Relaxed structures: Fm-3m GeTe(100) on Ia-3 Dy2O3(110)

9 cells of GeTe(100) on 2 of Dy2O3(110), with [01-3] along [1-1-1]; the film is strained by +2.6% and −3.2% in the plane and +0.2% along its normal. The learned potential PET-MAD placed the film on the substrate, for up to three pairs of terminations. DFT then relaxed up to 6 Å on each side of the interface, with the rest of the substrate held and the rest of the film rigid, and the same atoms of each slab alone.

The interface (80 Dy, 72 Ge, 120 O and 72 Te atoms), relaxed in r2SCAN+rVV10:
344
Lattice="9.1537 0 0 3.0512 17.2604 0 0 0 53.76" pbc="T T F"
O 5.145 0.819 6.525
O 5.414 7.994 6.536
O 2.094 9.449 6.525
O 11.516 16.624 6.536
Dy 1.732 5.115 6.568
O 3.921 5.131 6.607
Dy 7.834 13.746 6.568
O 10.023 13.761 6.607
O 8.72 5.513 6.733
O 5.668 14.143 6.733
Dy 4.372 2.923 6.77
Dy 7.404 7.255 6.787
Dy 10.474 11.553 6.77
Dy 4.353 15.885 6.787
Dy 7.298 1.181 6.947
O 2.042 3.065 6.857
O 6.482 3.267 6.921
Dy 4.247 9.812 6.947
O 8.145 11.695 6.857
O 3.431 11.897 6.921
Dy 4.388 6.594 8.151
O 8.396 8.537 8.155
Dy 10.49 15.224 8.151
O 5.345 17.167 8.155
O 2.034 6.392 8.281
O 8.136 15.023 8.281
O 8.664 2.267 8.439
Dy 7.659 4.277 8.405
O 5.612 10.897 8.439
Dy 4.607 12.907 8.405
Dy 10.652 8.612 8.471
Dy 7.601 17.242 8.471
O 6.594 6.322 8.559
O 3.543 14.952 8.559
O 6.784 0.093 8.806
Dy 1.683 2.012 8.758
O 4.015 2.174 8.797
O 3.733 8.723 8.806
Dy 7.786 10.642 8.758
O 10.118 10.804 8.797
O 6.587 3.245 10.22
O 4.064 5.603 10.197
Dy 7.825 7.393 10.172
O 3.535 11.875 10.22
O 10.166 14.234 10.197
Dy 4.774 16.023 10.172
O 8.679 5.253 10.303
O 5.628 13.883 10.303
Dy 7.806 1.363 10.383
Dy 1.725 5.671 10.399
Dy 4.755 9.993 10.383
Dy 7.827 14.301 10.399
O 2.048 3.466 10.469
O 9.987 7.826 10.542
O 8.15 12.096 10.469
O 6.936 16.456 10.542
O 0.847 0.788 10.559
Dy 4.392 3.39 10.621
O 6.949 9.418 10.559
Dy 10.495 12.021 10.621
O 3.904 8.624 11.934
O 10.006 17.254 11.934
Dy 7.431 4.454 12.013
O 6.83 6.708 12.022
Dy 4.38 13.084 12.013
O 3.779 15.338 12.022
O 3.779 1.839 12.165
O 9.881 10.47 12.165
Dy 1.526 2.158 12.254
O 8.427 2.476 12.342
Dy 4.577 6.473 12.254
Dy 7.628 10.788 12.254
O 5.375 11.106 12.342
Dy 10.679 15.103 12.254
O 2.324 6.237 12.485
Dy 1.722 8.491 12.494
O 8.427 14.867 12.485
Dy 7.825 17.121 12.494
O 5.25 4.321 12.573
O 11.353 12.951 12.573
Dy 7.825 0.94 13.881
Dy 4.774 9.57 13.881
O 0.997 0.856 14.046
O 2.199 3.51 13.957
O 8.301 5.114 13.967
O 7.099 9.486 14.046
O 8.301 12.14 13.957
O 5.25 13.744 13.967
Dy 4.38 2.958 14.122
Dy 7.431 7.273 14.122
Dy 10.483 11.589 14.122
Dy 4.38 15.904 14.122
O 9.629 7.698 14.199
O 6.577 16.328 14.199
O 5.628 1.086 14.287
O 5.106 7.374 14.277
O 2.576 9.716 14.287
O 11.208 16.004 14.277
Dy 1.329 5.533 14.363
Dy 7.431 14.163 14.363
Dy 1.329 2.297 15.75
O 5.375 4.233 15.671
Dy 7.431 10.927 15.75
O 2.324 12.863 15.671
O 8.157 2.113 15.759
O 5.106 10.743 15.759
O 2.576 6.612 15.902
O 8.679 15.242 15.902
Dy 4.577 0 15.991
Dy 7.628 4.315 15.991
Dy 1.526 8.63 15.991
Dy 4.577 12.945 15.991
O 3.526 2.018 16.079
O 9.629 10.648 16.079
Dy 4.774 6.334 16.231
O 7.099 6.518 16.222
Dy 10.876 14.964 16.231
O 4.048 15.148 16.222
O 9.881 4.397 16.31
O 6.83 13.028 16.31
Dy 4.774 3.097 17.618
Dy 10.876 11.727 17.618
O 0.997 1.256 17.704
O 9.629 7.545 17.694
O 7.099 9.887 17.704
O 6.577 16.175 17.694
O 5.628 0.932 17.782
O 2.576 9.563 17.782
Dy 7.825 1.357 17.859
Dy 1.722 5.672 17.859
O 5.106 7.774 17.936
Dy 4.774 9.987 17.859
Dy 7.825 14.302 17.859
O 11.208 16.404 17.936
O 6.955 3.516 18.014
O 3.904 5.12 18.024
O 3.904 12.146 18.014
O 10.006 13.75 18.024
Dy 7.431 7.691 18.1
Dy 4.38 16.321 18.1
O 0.871 4.294 19.417
O 6.937 12.938 19.393
Dy 4.362 0.121 19.492
O 3.787 2.392 19.511
Dy 10.471 8.77 19.504
O 9.895 11.032 19.511
O 6.847 6.15 19.649
Dy 1.538 2.134 19.743
Dy 4.583 6.48 19.728
Dy 7.628 10.778 19.712
O 3.788 14.785 19.661
Dy 10.691 15.088 19.716
O 2.328 6.802 19.805
O 8.438 15.426 19.782
O 8.434 1.92 19.947
O 5.362 10.546 19.944
Dy 7.855 4.185 19.963
O 8.295 8.639 20.014
Dy 4.777 12.8 19.962
O 5.237 17.25 20.015
Dy 7.845 13.901 21.337
Dy 1.768 5.272 21.381
O 5.244 0.799 21.474
O 4.062 5.158 21.463
O 5.221 7.804 21.472
O 2.139 9.454 21.527
O 10.148 13.79 21.484
O 11.308 16.432 21.459
Dy 4.407 2.986 21.573
Dy 7.446 7.24 21.646
Dy 10.467 11.606 21.621
O 6.635 3.36 21.708
O 8.179 11.682 21.726
O 3.523 12.018 21.708
Dy 4.374 15.871 21.674
Dy 7.415 1.209 21.768
O 2.082 3.029 21.824
O 8.715 5.331 21.793
Dy 4.376 9.84 21.832
O 5.643 13.994 21.788
O 2.421 0.068 22.919
O 8.488 8.638 22.996
O 8.227 15.214 23.002
O 2.153 6.563 23.08
Dy 4.426 6.594 23.229
O 5.674 10.961 23.155
Dy 10.475 15.237 23.177
O 6.54 6.134 23.302
O 3.405 14.724 23.348
O 8.726 2.174 23.372
Dy 7.629 4.369 23.436
Dy 4.607 12.932 23.375
Dy 7.628 17.195 23.442
Dy 10.653 8.55 23.457
Dy 7.751 10.547 23.526
Dy 1.81 1.922 23.685
O 4.103 2.2 23.698
O 6.888 0.149 23.762
O 3.798 8.76 23.794
O 10.021 11.031 23.802
Ge 4.681 3.674 24.715
Ge 8.175 0.961 24.845
Ge 4.34 9.54 25.438
Ge 10.022 11.706 25.601
Te 6.725 2.721 26.218
Te 8.925 5.616 26.294
Te 5.27 16.796 26.305
Te 5.377 7.138 26.381
Te 7.199 11.267 26.431
Te 3.501 12.982 26.419
Te 8.971 14.919 26.385
Te 2.756 3.408 26.452
Ge 2.4 6.171 26.472
Ge 7.972 8.135 26.455
Te 1.744 9.233 26.506
Ge 6.261 13.939 26.475
Ge 11.855 15.575 26.494
Ge 4.897 0.209 26.624
Ge 5.181 16.717 29.158
Te 4.757 0.629 29.319
Ge 9.099 5.138 29.318
Te 2.637 6.34 29.267
Ge 5.411 7.107 29.285
Te 8.11 8.282 29.255
Ge 7.218 10.947 29.298
Ge 3.494 12.738 29.348
Te 6.15 14.03 29.255
Ge 8.974 14.665 29.296
Te 11.567 15.993 29.273
Te 0.958 2.533 29.396
Ge 3.724 3.308 29.39
Te 6.365 4.466 29.434
Ge 1.777 9.071 29.387
Te 4.436 10.159 29.375
Te 9.878 12.055 29.379
Ge 7.53 1.438 29.464
Ge 4.748 0.598 32.303
Te 7.46 1.557 32.303
Ge 1.019 2.516 32.303
Te 3.731 3.475 32.303
Ge 6.443 4.434 32.303
Te 9.156 5.393 32.303
Ge 2.714 6.352 32.303
Te 5.426 7.311 32.303
Ge 8.139 8.27 32.303
Te 1.697 9.229 32.303
Ge 4.409 10.188 32.303
Te 7.121 11.146 32.303
Ge 9.834 12.105 32.303
Te 3.392 13.064 32.303
Ge 6.104 14.023 32.303
Te 8.816 14.982 32.303
Ge 11.529 15.941 32.303
Te 5.087 16.9 32.303
Te 4.748 0.598 35.281
Ge 7.46 1.557 35.281
Te 1.019 2.516 35.281
Ge 3.731 3.475 35.281
Te 6.443 4.434 35.281
Ge 9.156 5.393 35.281
Te 2.714 6.352 35.281
Ge 5.426 7.311 35.281
Te 8.139 8.27 35.281
Ge 1.697 9.229 35.281
Te 4.409 10.188 35.281
Ge 7.121 11.146 35.281
Te 9.834 12.105 35.281
Ge 3.392 13.064 35.281
Te 6.104 14.023 35.281
Ge 8.816 14.982 35.281
Te 11.529 15.941 35.281
Ge 5.087 16.9 35.281
Ge 4.748 0.598 38.258
Te 7.46 1.557 38.258
Ge 1.019 2.516 38.258
Te 3.731 3.475 38.258
Ge 6.443 4.434 38.258
Te 9.156 5.393 38.258
Ge 2.714 6.352 38.258
Te 5.426 7.311 38.258
Ge 8.139 8.27 38.258
Te 1.697 9.229 38.258
Ge 4.409 10.188 38.258
Te 7.121 11.146 38.258
Ge 9.834 12.105 38.258
Te 3.392 13.064 38.258
Ge 6.104 14.023 38.258
Te 8.816 14.982 38.258
Ge 11.529 15.941 38.258
Te 5.087 16.9 38.258
Te 4.748 0.598 41.235
Ge 7.46 1.557 41.235
Te 1.019 2.516 41.235
Ge 3.731 3.475 41.235
Te 6.443 4.434 41.235
Ge 9.156 5.393 41.235
Te 2.714 6.352 41.235
Ge 5.426 7.311 41.235
Te 8.139 8.27 41.235
Ge 1.697 9.229 41.235
Te 4.409 10.188 41.235
Ge 7.121 11.146 41.235
Te 9.834 12.105 41.235
Ge 3.392 13.064 41.235
Te 6.104 14.023 41.235
Ge 8.816 14.982 41.235
Te 11.529 15.941 41.235
Ge 5.087 16.9 41.235
Te 7.513 1.452 44.239
Te 3.784 3.37 44.239
Te 9.208 5.287 44.239
Te 5.479 7.205 44.239
Te 1.749 9.123 44.239
Te 7.174 11.041 44.239
Te 3.445 12.959 44.239
Te 8.869 14.876 44.239
Te 5.14 16.794 44.239
Ge 4.698 0.696 44.349
Ge 0.969 2.613 44.349
Ge 6.393 4.531 44.349
Ge 2.664 6.449 44.349
Ge 8.088 8.367 44.349
Ge 4.359 10.285 44.349
Ge 9.783 12.203 44.349
Ge 6.054 14.12 44.349
Ge 11.479 16.038 44.349
Ge 7.373 1.716 47.015
Ge 3.644 3.634 47.015
Ge 9.068 5.552 47.015
Ge 5.339 7.47 47.015
Ge 10.763 9.387 47.015
Ge 7.034 11.305 47.015
Ge 3.305 13.223 47.015
Ge 8.729 15.141 47.015
Ge 5 17.059 47.015
Te 4.807 0.471 47.209
Te 1.078 2.388 47.209
Te 6.502 4.306 47.209
Te 2.773 6.224 47.209
Te 8.197 8.142 47.209
Te 4.468 10.06 47.209
Te 9.893 11.977 47.209
Te 6.163 13.895 47.209
Te 11.588 15.813 47.209

The strained slab of Fm-3m GeTe(100) alone (72 Ge and 72 Te atoms), relaxed in r2SCAN+rVV10:
144
Lattice="9.1537 0 0 3.0512 17.2604 0 0 0 34.56" pbc="T T F"
Te 7.564 1.337 6.825
Te 3.835 3.254 6.825
Te 9.259 5.171 6.824
Te 5.531 7.089 6.824
Te 1.802 9.007 6.825
Te 7.227 10.924 6.825
Te 3.496 12.842 6.826
Te 8.921 14.76 6.825
Te 5.191 16.678 6.825
Ge 4.75 0.663 7.048
Ge 1.021 2.58 7.048
Ge 6.446 4.498 7.047
Ge 2.717 6.416 7.047
Ge 8.143 8.333 7.048
Ge 4.413 10.252 7.048
Ge 9.838 12.17 7.048
Ge 6.108 14.088 7.048
Ge 11.531 16.006 7.048
Ge 7.479 1.567 9.673
Ge 3.75 3.486 9.674
Ge 9.175 5.404 9.673
Ge 5.445 7.321 9.673
Ge 1.716 9.24 9.674
Ge 7.14 11.157 9.674
Ge 3.412 13.075 9.674
Ge 8.836 14.994 9.674
Ge 5.106 16.911 9.674
Te 4.844 0.401 9.805
Te 1.115 2.319 9.805
Te 6.541 4.237 9.804
Te 2.81 6.155 9.805
Te 8.235 8.072 9.805
Te 4.505 9.99 9.805
Te 9.929 11.908 9.805
Te 6.202 13.826 9.805
Te 11.626 15.743 9.806
Ge 4.815 0.484 12.819
Te 7.527 1.443 12.819
Ge 1.086 2.402 12.819
Te 3.798 3.36 12.819
Ge 6.51 4.319 12.819
Te 9.223 5.278 12.819
Ge 2.781 6.237 12.819
Te 5.493 7.196 12.819
Ge 8.206 8.155 12.819
Te 1.764 9.114 12.819
Ge 4.476 10.073 12.819
Te 7.188 11.032 12.819
Ge 9.901 11.991 12.819
Te 3.459 12.95 12.819
Ge 6.171 13.908 12.819
Te 8.883 14.867 12.819
Ge 11.596 15.826 12.819
Te 5.154 16.785 12.819
Te 4.815 0.484 15.796
Ge 7.527 1.443 15.796
Te 1.086 2.402 15.796
Ge 3.798 3.36 15.796
Te 6.51 4.319 15.796
Ge 9.223 5.278 15.796
Te 2.781 6.237 15.796
Ge 5.493 7.196 15.796
Te 8.206 8.155 15.796
Ge 1.764 9.114 15.796
Te 4.476 10.073 15.796
Ge 7.188 11.032 15.796
Te 9.901 11.991 15.796
Ge 3.459 12.95 15.796
Te 6.171 13.908 15.796
Ge 8.883 14.867 15.796
Te 11.596 15.826 15.796
Ge 5.154 16.785 15.796
Ge 4.815 0.484 18.773
Te 7.527 1.443 18.773
Ge 1.086 2.402 18.773
Te 3.798 3.36 18.773
Ge 6.51 4.319 18.773
Te 9.223 5.278 18.773
Ge 2.781 6.237 18.773
Te 5.493 7.196 18.773
Ge 8.206 8.155 18.773
Te 1.764 9.114 18.773
Ge 4.476 10.073 18.773
Te 7.188 11.032 18.773
Ge 9.901 11.991 18.773
Te 3.459 12.95 18.773
Ge 6.171 13.908 18.773
Te 8.883 14.867 18.773
Ge 11.596 15.826 18.773
Te 5.154 16.785 18.773
Te 4.815 0.484 21.75
Ge 7.527 1.443 21.75
Te 1.086 2.402 21.75
Ge 3.798 3.36 21.75
Te 6.51 4.319 21.75
Ge 9.223 5.278 21.75
Te 2.781 6.237 21.75
Ge 5.493 7.196 21.75
Te 8.206 8.155 21.75
Ge 1.764 9.114 21.75
Te 4.476 10.073 21.75
Ge 7.188 11.032 21.75
Te 9.901 11.991 21.75
Ge 3.459 12.95 21.75
Te 6.171 13.908 21.75
Ge 8.883 14.867 21.75
Te 11.596 15.826 21.75
Ge 5.154 16.785 21.75
Te 7.58 1.337 24.755
Te 3.851 3.255 24.755
Te 9.275 5.173 24.755
Te 5.546 7.09 24.755
Te 1.816 9.008 24.755
Te 7.241 10.926 24.755
Te 3.512 12.844 24.755
Te 8.936 14.762 24.755
Te 5.207 16.68 24.755
Ge 4.765 0.581 24.864
Ge 1.036 2.499 24.864
Ge 6.46 4.417 24.864
Ge 2.731 6.334 24.864
Ge 8.155 8.252 24.864
Ge 4.426 10.17 24.864
Ge 9.85 12.088 24.864
Ge 6.121 14.006 24.864
Ge 11.546 15.923 24.864
Ge 7.44 1.601 27.53
Ge 3.711 3.519 27.53
Ge 9.135 5.437 27.53
Ge 5.406 7.355 27.53
Ge 1.676 9.273 27.53
Ge 7.101 11.19 27.53
Ge 3.372 13.108 27.53
Ge 8.796 15.026 27.53
Ge 5.067 16.944 27.53
Te 4.874 0.356 27.725
Te 1.145 2.274 27.725
Te 6.569 4.191 27.725
Te 2.84 6.109 27.725
Te 8.264 8.027 27.725
Te 4.535 9.945 27.725
Te 9.96 11.863 27.725
Te 6.23 13.781 27.725
Te 11.655 15.698 27.725

The interface (80 Dy, 72 Ge, 120 O and 72 Te atoms), relaxed in r2SCAN+rVV10:
344
Lattice="9.1537 0 0 3.0512 17.2604 0 0 0 53.76" pbc="T T F"
O 0.855 4.252 6.502
O 6.957 12.883 6.502
O 3.824 2.335 6.563
O 9.926 10.965 6.563
Dy 4.31 0.214 6.689
O 6.643 5.915 6.72
Dy 10.412 8.844 6.689
O 3.592 14.545 6.72
O 2.444 6.97 6.76
O 8.546 15.6 6.76
Dy 1.538 2.22 6.869
Dy 4.603 6.518 6.898
Dy 7.64 10.85 6.869
Dy 10.706 15.148 6.898
Dy 7.912 4.162 7.046
Dy 4.861 12.792 7.046
O 2.265 0.017 7.111
O 8.491 1.954 7.072
O 8.367 8.647 7.111
O 5.439 10.584 7.072
Dy 1.72 5.336 8.213
Dy 7.823 13.966 8.213
O 5.242 0.812 8.512
O 4.033 5.219 8.491
Dy 7.441 7.254 8.527
O 5.244 7.819 8.451
O 2.191 9.442 8.512
O 10.135 13.849 8.491
Dy 4.39 15.884 8.527
O 11.347 16.449 8.451
Dy 4.401 2.991 8.603
Dy 10.503 11.621 8.603
O 6.592 3.377 8.748
O 8.688 5.39 8.748
O 3.541 12.008 8.748
O 5.636 14.021 8.748
O 2.08 3.1 8.788
O 8.183 11.73 8.788
Dy 7.465 1.255 8.853
Dy 4.414 9.885 8.853
O 2.052 6.427 10.239
O 8.42 8.53 10.164
O 8.154 15.057 10.239
O 5.369 17.16 10.164
Dy 4.372 6.618 10.283
Dy 10.475 15.248 10.283
O 8.691 2.306 10.428
O 5.64 10.936 10.428
Dy 4.572 0 10.515
Dy 7.641 4.323 10.503
Dy 10.674 8.63 10.515
Dy 4.59 12.954 10.503
O 6.577 6.33 10.566
O 3.526 14.96 10.566
Dy 1.731 2.022 10.731
O 4.048 2.21 10.731
Dy 7.834 10.652 10.731
O 10.151 10.84 10.731
O 6.841 0.073 10.826
O 3.79 8.703 10.826
Dy 7.825 7.412 12.128
Dy 4.774 16.043 12.128
O 6.577 3.23 12.204
O 4.048 5.572 12.214
O 3.526 11.86 12.204
O 10.151 14.202 12.214
O 8.679 5.248 12.292
O 5.628 13.878 12.292
Dy 7.825 1.357 12.369
O 2.054 3.459 12.445
Dy 1.722 5.672 12.369
Dy 4.774 9.987 12.369
O 8.157 12.089 12.445
Dy 7.825 14.302 12.369
O 0.852 0.805 12.534
O 10.006 7.831 12.523
O 6.955 9.435 12.534
O 6.955 16.462 12.523
Dy 4.38 3.375 12.609
Dy 10.483 12.006 12.609
O 3.904 8.624 13.917
O 10.006 17.254 13.917
Dy 7.431 4.454 13.996
O 6.83 6.708 14.006
Dy 4.38 13.084 13.996
O 3.779 15.338 14.006
O 3.779 1.839 14.149
O 9.881 10.47 14.149
Dy 1.526 2.158 14.237
Dy 4.577 6.473 14.237
Dy 7.628 10.788 14.237
Dy 10.679 15.103 14.237
O 8.427 2.476 14.326
O 5.375 11.106 14.326
O 2.324 6.237 14.468
Dy 1.722 8.491 14.478
O 8.427 14.867 14.468
Dy 7.825 17.121 14.478
O 5.25 4.321 14.557
O 11.353 12.951 14.557
Dy 7.825 0.94 15.865
O 2.199 3.51 15.941
Dy 4.774 9.57 15.865
O 8.301 12.14 15.941
O 0.997 0.856 16.029
O 8.301 5.114 15.951
O 7.099 9.486 16.029
O 5.25 13.744 15.951
Dy 4.38 2.958 16.106
Dy 7.431 7.273 16.106
Dy 10.483 11.589 16.106
Dy 4.38 15.904 16.106
O 9.629 7.698 16.182
O 6.577 16.328 16.182
O 5.628 1.086 16.271
Dy 1.329 5.533 16.346
O 5.106 7.374 16.26
O 2.576 9.716 16.271
Dy 7.431 14.163 16.346
O 11.208 16.004 16.26
O 8.157 2.113 17.743
Dy 1.329 2.297 17.733
O 5.375 4.233 17.654
O 5.106 10.743 17.743
Dy 7.431 10.927 17.733
O 2.324 12.863 17.654
O 2.576 6.612 17.886
O 8.679 15.242 17.886
Dy 4.577 0 17.974
Dy 7.628 4.315 17.974
Dy 1.526 8.63 17.974
Dy 4.577 12.945 17.974
O 3.526 2.018 18.063
O 9.629 10.648 18.063
Dy 4.774 6.334 18.215
O 7.099 6.518 18.205
Dy 10.876 14.964 18.215
O 4.048 15.148 18.205
O 9.881 4.397 18.294
O 6.83 13.028 18.294
Dy 4.806 3.107 19.599
Dy 10.852 11.735 19.6
O 5.649 0.928 19.732
O 1.005 1.229 19.668
O 9.632 7.534 19.685
O 7.096 9.901 19.733
O 6.562 16.154 19.652
Dy 1.756 5.666 19.847
O 2.571 9.564 19.757
Dy 4.758 9.978 19.849
Dy 7.84 14.297 19.82
Dy 7.837 1.371 19.851
O 5.109 7.773 19.947
O 11.214 16.41 19.872
O 6.984 3.543 19.997
O 3.942 5.134 20.037
O 3.895 12.144 19.983
O 9.995 13.754 19.956
Dy 7.431 7.682 20.083
Dy 4.361 16.325 20.055
Dy 4.394 0.125 21.418
O 3.798 2.35 21.421
O 0.929 4.29 21.388
Dy 10.521 8.74 21.482
O 9.823 11.006 21.472
O 7.012 12.94 21.467
O 3.785 14.811 21.643
Dy 1.535 2.152 21.712
O 6.841 6.201 21.659
Dy 10.64 15.134 21.719
Dy 4.597 6.508 21.807
O 2.359 6.758 21.824
Dy 7.617 10.754 21.75
O 8.379 15.409 21.764
O 8.455 1.953 21.943
Dy 4.795 12.818 21.885
Dy 7.835 4.205 22.003
O 5.351 10.599 21.97
O 8.328 8.641 22.081
O 5.267 17.237 22.082
O 10.013 13.613 23.116
O 2.398 9.604 23.192
O 11.41 16.593 23.168
O 5.356 0.763 23.262
Dy 1.722 5.136 23.291
O 5.391 7.946 23.317
Dy 7.85 13.934 23.292
O 6.512 3.294 23.419
Dy 4.4 2.767 23.498
Dy 7.486 7.282 23.522
Dy 10.483 11.573 23.518
Dy 4.272 15.984 23.476
O 2.17 3.011 23.592
O 8.816 5.6 23.562
Dy 7.367 1.228 23.721
O 4.078 5.16 23.668
O 3.575 12.119 23.658
O 5.547 14.003 23.673
Dy 4.379 9.788 23.777
O 8.138 11.695 23.862
Ge 4.226 13.338 24.966
Ge 4.346 5.142 25.53
Ge 7.977 11.777 25.78
Te 8.872 9.218 26.059
Te 3.34 7.575 26.248
Te 0.02 0.007 26.349
Te 6.67 15.373 26.334
Te 7.082 5.616 26.415
Te 10.497 13.153 26.437
Te 5.478 1.792 26.507
Ge 8.339 2.73 26.537
Te 1.79 3.777 26.524
Te 5.195 11.252 26.471
Ge 9.27 16.393 26.509
Ge 2.747 0.782 26.558
Ge 9.824 6.379 26.592
Ge 6.174 8.289 26.626
Ge 2.368 10.617 26.624
Ge 9.102 0.022 29.316
Te 2.738 0.822 29.348
Ge 5.358 2.077 29.34
Te 8.177 2.751 29.317
Ge 1.671 3.965 29.3
Ge 7.011 5.792 29.316
Ge 3.341 7.659 29.258
Ge 10.422 13.456 29.272
Ge 6.669 15.357 29.254
Te 9.498 16.142 29.276
Te 4.42 4.705 29.43
Te 9.841 6.611 29.369
Te 6.126 8.485 29.373
Te 2.394 10.391 29.35
Te 7.793 12.343 29.414
Te 4.05 14.279 29.392
Ge 8.733 9.714 29.451
Ge 5.026 11.693 29.469
Ge 2.714 0.84 32.344
Te 5.427 1.798 32.344
Ge 8.139 2.757 32.344
Te 1.697 3.716 32.344
Ge 4.41 4.675 32.344
Te 7.122 5.634 32.344
Ge 9.834 6.593 32.344
Te 3.393 7.552 32.344
Ge 6.105 8.511 32.344
Te 8.817 9.47 32.344
Ge 2.375 10.429 32.344
Te 5.088 11.388 32.344
Ge 7.8 12.347 32.344
Te 10.512 13.306 32.344
Ge 4.071 14.264 32.344
Te 6.783 15.223 32.344
Ge 9.495 16.182 32.344
Te 3.053 17.141 32.344
Te 2.714 0.84 35.321
Ge 5.427 1.798 35.321
Te 8.139 2.757 35.321
Ge 1.697 3.716 35.321
Te 4.41 4.675 35.321
Ge 7.122 5.634 35.321
Te 9.834 6.593 35.321
Ge 3.393 7.552 35.321
Te 6.105 8.511 35.321
Ge 8.817 9.47 35.321
Te 2.375 10.429 35.321
Ge 5.088 11.388 35.321
Te 7.8 12.347 35.321
Ge 10.512 13.306 35.321
Te 4.071 14.264 35.321
Ge 6.783 15.223 35.321
Te 9.495 16.182 35.321
Ge 3.053 17.141 35.321
Ge 2.714 0.84 38.298
Te 5.427 1.798 38.298
Ge 8.139 2.757 38.298
Te 1.697 3.716 38.298
Ge 4.41 4.675 38.298
Te 7.122 5.634 38.298
Ge 9.834 6.593 38.298
Te 3.393 7.552 38.298
Ge 6.105 8.511 38.298
Te 8.817 9.47 38.298
Ge 2.375 10.429 38.298
Te 5.088 11.388 38.298
Ge 7.8 12.347 38.298
Te 10.512 13.306 38.298
Ge 4.071 14.264 38.298
Te 6.783 15.223 38.298
Ge 9.495 16.182 38.298
Te 3.053 17.141 38.298
Te 2.714 0.84 41.275
Ge 5.427 1.798 41.275
Te 8.139 2.757 41.275
Ge 1.697 3.716 41.275
Te 4.41 4.675 41.275
Ge 7.122 5.634 41.275
Te 9.834 6.593 41.275
Ge 3.393 7.552 41.275
Te 6.105 8.511 41.275
Ge 8.817 9.47 41.275
Te 2.375 10.429 41.275
Ge 5.088 11.388 41.275
Te 7.8 12.347 41.275
Ge 10.512 13.306 41.275
Te 4.071 14.264 41.275
Ge 6.783 15.223 41.275
Te 9.495 16.182 41.275
Ge 3.053 17.141 41.275
Te 5.479 1.693 44.28
Te 1.75 3.611 44.28
Te 7.174 5.529 44.28
Te 3.445 7.446 44.28
Te 8.869 9.364 44.28
Te 5.14 11.282 44.28
Te 10.565 13.2 44.28
Te 6.835 15.118 44.28
Te 3.106 17.035 44.28
Ge 2.664 0.937 44.389
Ge 8.089 2.855 44.389
Ge 4.359 4.772 44.389
Ge 9.784 6.69 44.389
Ge 6.054 8.608 44.389
Ge 2.325 10.526 44.389
Ge 7.75 12.444 44.389
Ge 4.02 14.361 44.389
Ge 9.445 16.279 44.389
Ge 9.069 0.039 47.055
Ge 5.339 1.957 47.055
Ge 1.61 3.875 47.055
Ge 7.034 5.793 47.055
Ge 3.305 7.711 47.055
Ge 8.729 9.629 47.055
Ge 5 11.546 47.055
Ge 10.425 13.464 47.055
Ge 6.695 15.382 47.055
Te 2.773 0.712 47.249
Te 8.198 2.63 47.249
Te 4.468 4.547 47.249
Te 9.893 6.465 47.249
Te 6.164 8.383 47.249
Te 2.434 10.301 47.249
Te 7.859 12.219 47.249
Te 4.13 14.137 47.249
Te 9.554 16.054 47.249
